Relaxed structures from a DFT study of the etch step CCl4(g) → CCl (on 3 W) + 3 Cl (each on 3 W) (CCl4 breaking its C-Cl bond) on bare W(110)

They can include metastable forms and reference structures, such as a clean host or a free molecule. Learned potentials proposed many of the starting structures, and made any amorphous part.

A slab (CCl4W64), relaxed in r2SCAN+rVV10 with the first 32 atoms held:
69
Lattice="10.9511 0 0 -3.6504 10.3248 0 0 0 25" pbc="T T F"
W 0.913 1.291 6
W 3.65 1.291 6
W 6.388 1.291 6
W 9.126 1.291 6
W 0 3.872 6
W 2.738 3.872 6
W 5.475 3.872 6
W 8.213 3.872 6
W -0.913 6.453 6
W 1.825 6.453 6
W 4.563 6.453 6
W 7.301 6.453 6
W -1.825 9.034 6
W 0.913 9.034 6
W 3.65 9.034 6
W 6.388 9.034 6
W 0 0 8.235
W 2.738 0 8.235
W 5.476 0 8.235
W 8.213 0 8.235
W -0.913 2.581 8.235
W 1.825 2.581 8.235
W 4.563 2.581 8.235
W 7.301 2.581 8.235
W -1.825 5.162 8.235
W 0.913 5.162 8.235
W 3.65 5.162 8.235
W 6.388 5.162 8.235
W -2.738 7.744 8.235
W 0 7.744 8.235
W 2.738 7.744 8.235
W 5.475 7.744 8.235
W 0.898 1.291 10.462
W 3.638 1.291 10.489
W 6.365 1.265 10.456
W 9.112 1.298 10.492
W -0.005 3.878 10.499
W 2.742 3.87 10.491
W 5.485 3.863 10.503
W 8.225 3.866 10.458
W 4.59 6.443 10.468
W 7.321 6.446 10.502
W -0.892 6.479 10.453
W 1.842 6.452 10.484
W -1.825 9.037 10.487
W 0.922 9.024 10.454
W 3.651 9.024 10.479
W 6.391 9.03 10.473
W 0.001 0.029 12.63
W 2.722 0.022 12.613
W 0.919 5.181 12.641
W 0.037 7.729 12.642
W 5.492 7.7 12.633
W 2.74 7.752 12.628
W 1.842 10.295 12.642
W 4.617 10.277 12.631
W 7.289 2.511 12.692
W 1.804 2.552 12.674
W 4.557 2.566 12.67
W 9.986 2.602 12.694
W 3.727 5.149 12.677
W 6.409 5.129 12.675
W -1.763 5.196 12.693
W 8.168 7.795 12.674
C 8.315 3.804 13.96
Cl 5.755 1.63 14.611
Cl 2.202 4.266 14.554
Cl -1.484 6.96 14.595
Cl 8.294 3.814 15.716
